Relaxed surfaces of TiC6Hf5 (P-3m1)

Miller indices refer to the conventional cell with roughly a = 3.3 Å, c = 15.9 Å. A slab's termination, or an adsorbate's site, needn't be the most stable one. Unless it was free, the lattice is the bulk crystal's, which may come from another functional.

A (01-14) slab (30 C, 25 Hf and 5 Ti atoms), relaxed in r2SCAN:
60
Lattice="3.251 0 0 0 19.4701 0 0 0 24.3019" pbc="T T F"
C 0 3.192 7.5
C 0 6.492 7.498
C 0 9.794 7.524
Hf 1.625 1.541 7.594
Hf 1.625 4.842 7.568
Hf 1.625 8.144 7.582
Hf 1.625 11.449 7.623
C 0 13.093 7.62
C 0 19.373 7.556
C 0 16.13 7.701
Hf 1.625 17.741 7.692
Ti 1.625 14.635 7.808
C 1.625 1.557 9.815
Hf 0 3.196 9.829
C 1.625 4.84 9.792
Hf 0 6.482 9.83
C 1.625 8.123 9.809
C 1.625 11.398 9.847
Hf 0 9.763 9.857
Hf 0 13.035 9.901
C 1.625 14.676 9.88
Ti 0 16.229 9.933
C 1.625 17.76 9.909
Hf 0 19.384 9.892
Hf 1.625 1.547 12.137
C 0 3.193 12.119
Hf 1.625 4.832 12.125
C 0 6.47 12.137
C 0 16.299 12.129
Hf 1.625 8.107 12.151
C 0 9.743 12.165
Hf 1.625 11.381 12.177
C 0 13.02 12.183
Hf 1.625 14.666 12.165
Ti 1.625 17.842 12.151
C 0 19.385 12.173
C 1.625 1.537 14.422
Hf 0 3.178 14.401
Hf 0 6.45 14.445
Hf 0 16.299 14.41
C 1.625 17.924 14.393
Ti 0 19.454 14.369
C 1.625 4.815 14.455
C 1.625 8.09 14.493
Hf 0 9.731 14.472
C 1.625 11.373 14.51
Hf 0 13.017 14.473
C 1.625 14.657 14.487
Ti 1.625 1.578 16.494
C 0 0.083 16.6
Hf 1.625 17.943 16.61
C 0 3.12 16.682
Hf 1.625 4.765 16.679
Hf 1.625 8.069 16.72
Hf 1.625 11.371 16.734
Hf 1.625 14.672 16.708
C 0 16.31 16.746
C 0 6.419 16.778
C 0 9.721 16.804
C 0 13.021 16.801

A (01-14) slab (24 C, 20 Hf and 4 Ti atoms), relaxed in RPBE:
48
Lattice="3.2775 0 0 0 19.6264 0 0 0 22.0648" pbc="T T F"
C 0 3.225 7.48
C 0 6.547 7.498
C 0 9.868 7.525
C 0 19.528 7.513
Hf 1.639 1.56 7.585
Hf 1.639 4.887 7.586
Hf 1.639 8.209 7.61
Hf 1.639 11.534 7.647
C 0 13.19 7.614
C 0 16.247 7.672
Hf 1.639 17.875 7.677
Ti 1.639 14.743 7.817
C 1.639 1.571 9.825
C 1.639 4.879 9.835
Hf 0 3.223 9.85
Hf 0 6.532 9.873
C 1.639 8.186 9.861
Hf 0 9.84 9.9
C 1.639 11.487 9.893
Hf 0 13.139 9.931
C 1.639 14.791 9.907
Ti 0 16.354 9.943
C 1.639 17.898 9.913
Hf 0 19.538 9.878
Hf 1.639 1.561 12.134
Ti 1.639 17.973 12.122
C 0 3.213 12.172
Hf 1.639 4.86 12.164
C 0 6.515 12.204
Hf 1.639 8.169 12.192
C 0 9.821 12.23
Hf 1.639 11.478 12.215
C 0 13.129 12.24
Hf 1.639 14.788 12.187
C 0 16.429 12.151
C 0 19.536 12.158
Ti 0 19.584 14.248
Hf 0 3.167 14.418
Hf 0 16.452 14.388
C 1.639 18.079 14.392
C 1.639 1.51 14.451
C 1.639 4.832 14.54
Hf 0 6.492 14.455
Hf 0 9.814 14.479
Hf 0 13.141 14.48
C 1.639 8.153 14.567
C 1.639 11.476 14.585
C 1.639 14.799 14.552

A (01-14) slab with N added as an adsorbate (48 C, 40 Hf, 1 N and 8 Ti atoms), relaxed in RPBE with the first 48 atoms held:
97
Lattice="6.5549 0 0 0 19.6264 0 0 0 22.0648" pbc="T T F"
C 0 3.225 6.23
C 3.277 3.225 6.23
C 0 6.547 6.248
C 3.277 6.547 6.248
Hf 1.639 1.56 6.335
Hf 4.916 1.56 6.335
Hf 1.639 4.887 6.336
Hf 4.916 4.887 6.336
C 0 9.868 6.275
C 3.277 9.868 6.275
C 0 19.528 6.263
C 3.277 19.528 6.263
Hf 1.639 8.209 6.36
Hf 4.916 8.209 6.36
Hf 1.639 11.534 6.397
Hf 4.916 11.534 6.397
C 0 13.19 6.364
C 3.277 13.19 6.364
C 0 16.247 6.422
C 3.277 16.247 6.422
Hf 1.639 17.875 6.427
Hf 4.916 17.875 6.427
Ti 1.639 14.743 6.567
Ti 4.916 14.743 6.567
C 1.639 1.571 8.575
C 4.916 1.571 8.575
Hf 0 3.223 8.6
Hf 3.277 3.223 8.6
C 1.639 4.879 8.585
C 4.916 4.879 8.585
Hf 0 6.532 8.623
Hf 3.277 6.532 8.623
C 1.639 8.186 8.611
C 4.916 8.186 8.611
C 1.639 11.487 8.643
C 4.916 11.487 8.643
Hf 0 19.538 8.628
Hf 3.277 19.538 8.628
Hf 0 9.84 8.65
Hf 3.277 9.84 8.65
Hf 0 13.139 8.681
Hf 3.277 13.139 8.681
C 1.639 14.791 8.657
C 4.916 14.791 8.657
Ti 0 16.354 8.693
Ti 3.277 16.354 8.693
C 1.639 17.898 8.663
C 4.916 17.898 8.663
Ti 4.916 17.945 10.842
Hf 1.639 1.558 10.902
Hf 4.916 1.572 10.884
C 3.279 3.211 10.936
C 6.553 3.211 10.936
Hf 1.639 4.864 10.928
Hf 4.916 4.874 10.906
Hf 1.639 8.18 10.937
Hf 4.916 8.176 10.937
Hf 1.639 14.777 10.933
Hf 4.916 14.775 10.933
C 3.278 16.424 10.902
C 6.554 16.424 10.902
Ti 1.639 17.958 10.873
C 3.278 19.53 10.918
C 6.554 19.53 10.918
C 3.282 6.52 10.952
C 6.55 6.52 10.952
C 0.001 9.826 10.979
C 3.277 9.826 10.979
Hf 1.639 11.477 10.959
Hf 4.916 11.478 10.96
C 0 13.127 10.991
C 3.278 13.127 10.991
Ti 3.378 19.511 12.979
Ti 6.454 19.511 12.979
Hf 0.008 16.423 13.138
Hf 3.27 16.423 13.138
C 4.916 18.068 13.117
C 4.916 1.494 13.188
Hf 3.326 3.24 13.2
Hf 6.507 3.24 13.2
C 1.639 4.904 13.247
Hf 0.002 6.52 13.201
Hf 3.276 6.52 13.201
Hf 0.001 9.822 13.227
Hf 3.277 9.822 13.227
Hf 0.001 13.136 13.23
Hf 3.277 13.136 13.23
C 1.639 18.07 13.159
C 1.639 1.464 13.264
C 4.916 4.845 13.32
C 1.639 8.17 13.315
C 4.916 8.179 13.312
C 1.639 11.482 13.338
C 4.916 11.48 13.335
C 1.639 14.795 13.298
C 4.916 14.798 13.309
N 1.639 2.128 14.361

A (01-14) slab with N added as an adsorbate (48 C, 40 Hf, 1 N and 8 Ti atoms), relaxed in RPBE with the first 48 atoms held:
97
Lattice="6.5549 0 0 0 19.6264 0 0 0 22.0648" pbc="T T F"
C 0 3.225 6.23
C 3.277 3.225 6.23
C 0 6.547 6.248
C 3.277 6.547 6.248
Hf 1.639 1.56 6.335
Hf 4.916 1.56 6.335
Hf 1.639 4.887 6.336
Hf 4.916 4.887 6.336
C 0 9.868 6.275
C 3.277 9.868 6.275
C 0 19.528 6.263
C 3.277 19.528 6.263
Hf 1.639 8.209 6.36
Hf 4.916 8.209 6.36
Hf 1.639 11.534 6.397
Hf 4.916 11.534 6.397
C 0 13.19 6.364
C 3.277 13.19 6.364
C 0 16.247 6.422
C 3.277 16.247 6.422
Hf 1.639 17.875 6.427
Hf 4.916 17.875 6.427
Ti 1.639 14.743 6.567
Ti 4.916 14.743 6.567
C 1.639 1.571 8.575
C 4.916 1.571 8.575
Hf 0 3.223 8.6
Hf 3.277 3.223 8.6
C 1.639 4.879 8.585
C 4.916 4.879 8.585
Hf 0 6.532 8.623
Hf 3.277 6.532 8.623
C 1.639 8.186 8.611
C 4.916 8.186 8.611
C 1.639 11.487 8.643
C 4.916 11.487 8.643
Hf 0 19.538 8.628
Hf 3.277 19.538 8.628
Hf 0 9.84 8.65
Hf 3.277 9.84 8.65
Hf 0 13.139 8.681
Hf 3.277 13.139 8.681
C 1.639 14.791 8.657
C 4.916 14.791 8.657
Ti 0 16.354 8.693
Ti 3.277 16.354 8.693
C 1.639 17.898 8.663
C 4.916 17.898 8.663
Hf 1.639 1.569 10.891
Hf 4.916 1.583 10.858
C 0 3.215 10.923
C 3.277 3.215 10.923
Hf 1.639 4.868 10.909
Hf 4.916 4.869 10.91
Hf 1.639 8.169 10.937
Hf 4.916 8.168 10.939
Hf 1.639 14.787 10.949
Hf 4.916 14.783 10.935
C 3.286 16.427 10.915
C 6.546 16.427 10.915
Ti 1.639 17.974 10.903
Ti 4.916 17.961 10.87
C 3.285 19.545 10.922
C 6.548 19.545 10.922
C 0 6.513 10.954
C 3.278 6.513 10.954
C 0.001 9.816 10.98
C 3.277 9.816 10.98
Hf 1.639 11.469 10.961
Hf 4.916 11.472 10.96
C 3.281 13.122 10.991
C 6.551 13.122 10.991
Ti 3.379 0.012 12.997
Ti 6.454 0.013 12.996
C 1.638 18.101 13.09
C 4.916 18.079 13.137
C 1.639 1.516 13.22
C 4.916 1.493 13.167
Hf 0.009 3.185 13.167
Hf 3.268 3.185 13.167
Hf 0 6.491 13.203
Hf 3.277 6.491 13.203
Hf 0.001 9.805 13.228
Hf 3.277 9.805 13.228
Hf 0 13.116 13.23
Hf 3.277 13.116 13.23
Hf 3.316 16.389 13.177
Hf 6.516 16.389 13.177
C 1.639 4.826 13.278
C 4.916 4.823 13.294
C 1.639 8.138 13.317
C 4.916 8.142 13.315
C 4.916 11.445 13.33
C 1.639 11.453 13.332
C 1.639 14.725 13.271
C 4.916 14.781 13.33
N 1.64 17.596 14.278
